Relaxed surfaces of ZrSe (P-6m2)

Miller indices refer to the conventional cell with roughly a = 3.6 Å, c = 3.6 Å. A slab's termination, or an adsorbate's site, needn't be the most stable one. Unless it was free, the lattice is the bulk crystal's, which may come from another functional.

A (0001) slab (8 Se and 8 Zr atoms), relaxed in r2SCAN:
16
Lattice="3.5789 0 0 0 6.1988 0 0 0 29.5098" pbc="T T F"
Se 1.789 5.061 7.56
Zr 0 0.006 9.229
Zr 1.789 3.136 9.333
Se 0 2.067 11.118
Se 1.789 5.192 11.133
Zr 0 0.021 12.942
Zr 1.789 3.101 12.925
Se 1.789 5.177 14.75
Se 0 2.078 14.76
Zr 0 0.002 16.585
Zr 1.789 3.12 16.568
Se 0 2.093 18.377
Se 1.789 5.166 18.392
Zr 0 0.036 20.177
Zr 1.789 3.105 20.28
Se 0 1.962 21.949

A (10-11) slab (7 Se and 7 Zr atoms), relaxed in r2SCAN with the first 6 atoms held:
14
Lattice="3.5789 0 0 1.7894 4.7712 0 0 0 29.5311" pbc="T T F"
Se 3.579 1.452 12.213
Zr 1.789 3.502 12.606
Se 3.579 4.21 14.569
Zr 3.579 1.489 14.962
Se 1.789 2.197 16.926
Zr 3.579 4.247 17.318
Se 1.789 0.719 7.421
Zr 3.579 2.658 8.022
Se 1.789 3.459 9.876
Zr 1.789 0.759 10.197
Se 3.579 0.199 19.24
Zr 1.789 2.265 19.745
Zr 3.579 0.327 21.849
Se 3.579 3.015 21.829

A (10-10) slab (5 Se and 5 Zr atoms), relaxed in r2SCAN with the first 4 atoms held:
10
Lattice="3.5789 0 0 0 3.6274 0 0 0 28.4307" pbc="T T F"
Se 0 1.814 11.633
Zr 0 0 13.699
Se 1.789 1.814 14.732
Zr 1.789 0 16.798
Zr 0 0 7.572
Se 1.789 1.814 8.512
Zr 1.789 0 10.577
Se 0 1.814 17.83
Zr 0 0 19.881
Se 1.789 1.814 20.97

A (11-20) slab (9 Se and 9 Zr atoms), relaxed in r2SCAN:
18
Lattice="3.6274 0 0 0 6.1988 0 0 0 29.3155" pbc="T T F"
Se 1.814 4.036 7.271
Zr 0 5.918 7.889
Se 1.814 1.116 9.271
Zr 0 3.184 9.263
Zr 0 0.039 11.077
Se 1.814 4.162 11.093
Se 1.814 1.078 12.865
Zr 0 3.142 12.871
Zr 0 0.057 14.658
Se 1.814 4.189 14.658
Zr 0 3.142 16.445
Se 1.814 1.078 16.451
Zr 0 0.039 18.238
Se 1.814 4.162 18.223
Se 1.814 1.116 20.045
Zr 0 3.184 20.052
Zr 0 5.918 21.427
Se 1.814 4.036 22.044

A (30-31) slab (15 Se and 15 Zr atoms), relaxed in r2SCAN with the first 12 atoms held:
30
Lattice="3.5789 0 0 1.7894 11.3151 0 0 0 29.4074" pbc="T T F"
Se 3.579 0.612 11.971
Zr 1.789 6.128 12.468
Se 3.579 4.101 12.965
Zr 1.789 9.617 13.462
Se 3.579 7.59 13.958
Zr 3.579 1.791 14.455
Se 3.579 11.078 14.952
Zr 3.579 5.279 15.449
Se 1.789 3.252 15.946
Zr 3.579 8.768 16.443
Se 1.789 6.741 16.939
Zr 1.789 0.942 17.436
Zr 1.789 11.081 7.801
Se 3.579 9.111 7.901
Zr 3.579 3.54 8.651
Se 1.789 1.52 8.845
Zr 3.579 6.956 9.551
Se 1.789 4.979 10.02
Zr 3.579 10.445 10.393
Se 1.789 8.41 10.992
Zr 1.789 2.654 11.46
Se 1.789 10.235 17.928
Zr 1.789 4.46 18.458
Se 3.579 2.389 18.862
Zr 1.789 7.969 19.418
Se 3.579 5.905 20.047
Zr 3.579 0.108 20.397
Se 3.579 9.387 20.981
Zr 3.579 3.488 21.219
Se 1.789 1.583 21.951

A (31-40) slab (15 Se and 15 Zr atoms), relaxed in r2SCAN with the first 12 atoms held:
30
Lattice="3.6274 0 0 0 12.9038 0 0 0 27.6077" pbc="T T F"
Se 1.814 11.911 11.512
Zr 0 4.467 11.798
Se 1.814 2.481 12.371
Zr 0 7.941 12.658
Se 1.814 5.956 13.231
Zr 0 11.415 13.517
Se 1.814 9.43 14.09
Zr 0 1.985 14.377
Se 1.814 0 14.95
Zr 0 5.459 15.237
Se 1.814 3.474 15.81
Zr 0 8.933 16.096
Se 1.814 10.745 7.886
Zr 0 12.729 7.948
Zr 0 3.654 8.449
Se 1.814 1.624 8.823
Zr 0 6.856 9.243
Se 1.814 4.987 9.872
Zr 0 10.451 10.033
Se 1.814 8.426 10.587
Zr 0 1.018 10.893
Se 1.814 6.923 16.656
Zr 0 12.514 16.97
Se 1.814 10.489 17.509
Zr 0 2.978 17.806
Se 1.814 0.994 18.512
Zr 0 6.376 18.658
Zr 0 9.433 19.187
Se 1.814 4.42 19.33
Se 1.814 7.832 20.321

A (30-32) slab (15 Se and 15 Zr atoms), relaxed in r2SCAN with the first 10 atoms held:
30
Lattice="3.5789 0 0 0 12.524 0 0 0 27.5679" pbc="T T F"
Se 0 2.683 11.989
Zr 1.789 4.77 11.989
Zr 0 0.084 12.886
Se 1.789 10.52 12.886
Se 0 5.834 13.784
Zr 1.789 7.922 13.784
Se 1.789 1.148 14.682
Zr 0 3.236 14.682
Se 0 8.986 15.579
Zr 1.789 11.074 15.579
Se 1.789 0.869 7.416
Zr 0 2.83 7.739
Se 0 8.885 8.308
Zr 1.789 10.877 8.584
Se 1.789 4.278 9.222
Zr 0 6.338 9.382
Zr 1.789 1.606 10.124
Se 0 12.023 10.233
Se 1.789 7.349 11.111
Zr 0 9.447 11.053
Se 1.789 4.307 16.452
Zr 0 6.416 16.511
Se 0 12.153 17.295
Zr 1.789 1.74 17.432
Zr 0 9.607 18.272
Se 1.789 7.459 18.393
Zr 1.789 4.857 19.022
Se 0 2.819 19.353
Zr 0 0.171 19.828
Se 1.789 10.665 20.137

A (21-30) slab (13 Se and 13 Zr atoms), relaxed in r2SCAN with the first 10 atoms held:
26
Lattice="3.6274 0 0 0 9.4688 0 0 0 29.448" pbc="T T F"
Zr 0 4.058 12.186
Se 1.814 2.029 12.576
Zr 0 7.44 13.357
Se 1.814 5.411 13.748
Zr 0 1.353 14.529
Se 1.814 8.792 14.919
Zr 0 4.734 15.7
Se 1.814 2.705 16.091
Zr 0 8.116 16.872
Se 1.814 6.087 17.262
Se 1.814 7.359 7.693
Zr 0 9.354 7.907
Zr 0 3.287 8.702
Se 1.814 1.385 9.168
Zr 0 6.805 9.781
Se 1.814 4.728 10.163
Zr 0 0.648 11.074
Se 1.814 8.075 11.416
Zr 0 2.001 18.027
Se 1.814 9.43 18.428
Zr 0 5.492 19.238
Se 1.814 3.431 19.567
Zr 0 8.726 20.383
Se 1.814 6.7 20.934
Zr 0 2.256 21.159
Se 1.814 0.568 22.156

A (20-21) slab (11 Se and 11 Zr atoms), relaxed in r2SCAN with the first 10 atoms held:
22
Lattice="3.5789 0 0 1.7894 7.8892 0 0 0 29.4884" pbc="T T F"
Zr 1.789 2.118 11.775
Se 3.579 0.044 12.013
Zr 1.789 5.454 13.2
Se 3.579 3.38 13.438
Zr 3.579 0.901 14.625
Se 3.579 6.716 14.863
Zr 3.579 4.236 16.051
Se 1.789 2.163 16.288
Zr 3.579 7.572 17.476
Se 1.789 5.498 17.713
Se 3.579 5.709 7.638
Zr 1.789 7.693 7.741
Zr 3.579 3.36 9.012
Se 1.789 1.317 9.115
Zr 3.579 6.683 10.276
Se 1.789 4.58 10.612
Zr 1.789 3.049 18.931
Se 3.579 0.949 19.075
Zr 1.789 6.406 20.326
Se 3.579 4.285 20.69
Zr 3.579 1.749 21.555
Se 3.579 7.649 22.056

A (30-32) slab (30 Se and 30 Zr atoms), relaxed in r2SCAN with the first 24 atoms held:
60
Lattice="3.5789 0 0 0 25.0479 0 0 0 28.4656" pbc="T T F"
Se 0 2.683 11.989
Zr 1.789 4.77 11.989
Se 0 15.206 11.989
Zr 1.789 17.294 11.989
Zr 0 0.084 12.886
Se 1.789 10.52 12.886
Zr 0 12.608 12.886
Se 1.789 23.044 12.886
Se 0 5.834 13.784
Zr 1.789 7.922 13.784
Se 0 18.358 13.784
Zr 1.789 20.446 13.784
Se 1.789 1.148 14.682
Zr 0 3.236 14.682
Se 1.789 13.672 14.682
Zr 0 15.76 14.682
Se 0 8.986 15.579
Zr 1.789 11.074 15.579
Se 0 21.51 15.579
Zr 1.789 23.598 15.579
Se 1.789 4.3 16.477
Zr 0 6.388 16.477
Se 1.789 16.824 16.477
Zr 0 18.912 16.477
Se 1.789 0.789 7.416
Zr 0 2.746 7.758
Se 0 8.803 8.304
Se 0 21.342 8.337
Zr 1.789 10.772 8.618
Zr 1.789 23.335 8.599
Se 1.789 4.263 9.167
Se 1.789 16.764 9.225
Zr 0 6.301 9.437
Zr 0 18.755 9.469
Zr 1.789 1.562 10.118
Se 0 12.128 10.161
Zr 1.789 14.188 10.248
Se 0 24.508 10.236
Zr 0 9.483 11.024
Se 1.789 7.354 11.126
Se 1.789 19.865 11.134
Zr 0 21.942 11.073
Se 0 12.15 17.308
Se 0 24.66 17.339
Zr 1.789 1.727 17.438
Zr 1.789 14.255 17.411
Se 1.789 19.991 18.19
Zr 0 9.591 18.269
Zr 0 22.1 18.334
Se 1.789 7.445 18.368
Zr 1.789 4.862 19.037
Zr 1.789 17.448 19.173
Se 0 2.813 19.347
Se 0 15.292 19.3
Zr 0 0.187 19.89
Zr 0 12.666 19.862
Se 1.789 10.633 20.131
Se 1.789 23.196 20.26
Zr 1.789 20.538 20.72
Se 0 18.508 21.037

A (21-33) slab (15 Se and 15 Zr atoms), relaxed in r2SCAN with the first 10 atoms held:
30
Lattice="5.0957 0 0 -1.2568 9.385 0 0 0 26.9192" pbc="T T F"
Se 1.36 4.959 11.707
Zr 3.908 3.935 11.847
Se 0.103 8.202 12.548
Zr 2.651 7.179 12.688
Se 0.103 2.061 13.389
Zr 2.651 1.037 13.53
Se 3.942 5.305 14.231
Zr 1.394 4.281 14.371
Se 2.685 8.548 15.072
Zr 0.137 7.525 15.212
Se 0.027 7.479 7.362
Zr 2.439 6.534 7.866
Se 0.111 1.382 8.239
Zr 2.559 0.229 8.569
Se 3.83 4.537 9.11
Zr 1.269 3.571 9.394
Zr 0.071 6.8 10.105
Se 2.626 7.854 10.091
Zr 0.098 0.711 10.948
Se 2.631 1.711 10.859
Se 2.682 2.406 15.865
Zr 0.147 1.356 16.1
Se 1.422 5.633 16.717
Zr 3.968 4.604 16.945
Zr 2.781 7.787 17.674
Se 0.201 8.85 17.714
Zr 2.65 1.855 18.413
Se 0.08 2.657 18.606
Zr 1.594 4.844 19.206
Se 3.978 5.985 19.404

A (11-22) slab (24 Se and 24 Zr atoms), relaxed in r2SCAN:
48
Lattice="5.0957 0 0 0 12.3975 0 0 0 30.2858" pbc="T T F"
Se 2.546 1.004 7.395
Zr 4.933 12.318 7.754
Se 1.37 10.243 8.632
Se 1.338 4.158 8.663
Zr 3.796 2.997 8.857
Zr 3.896 9.485 8.932
Se 5.088 7.207 9.911
Zr 2.592 12.384 10.023
Se 0.047 1.018 10.119
Zr 2.502 6.141 10.111
Zr 1.35 3.134 11.259
Se 3.881 4.137 11.312
Zr 1.307 9.286 11.283
Se 3.871 10.355 11.395
Zr 0.066 6.237 12.531
Zr 0.077 0.015 12.637
Se 2.623 1.051 12.61
Se 2.605 7.25 12.592
Se 1.367 4.149 13.841
Zr 3.919 3.111 13.864
Zr 3.899 9.308 13.899
Se 1.355 10.334 13.876
Zr 2.653 6.208 15.132
Se 0.104 7.24 15.116
Zr 2.649 0.01 15.154
Se 0.102 1.041 15.17
Zr 1.403 3.109 16.387
Se 3.947 4.135 16.41
Zr 1.382 9.309 16.422
Se 3.935 10.348 16.445
Zr 0.13 6.214 17.649
Se 2.697 1.052 17.693
Se 2.679 7.25 17.676
Zr 0.14 0.038 17.755
Se 1.43 4.157 18.891
Zr 3.995 3.088 19.003
Zr 3.951 9.332 19.027
Se 1.42 10.336 18.974
Se 0.159 7.217 20.166
Zr 2.8 12.34 20.175
Zr 2.71 6.186 20.263
Se 0.214 1.008 20.375
Zr 1.406 3.286 21.354
Zr 1.506 9.195 21.429
Se 3.964 10.357 21.623
Se 3.932 4.044 21.654
Zr 0.369 6.12 22.532
Se 2.756 7.203 22.891
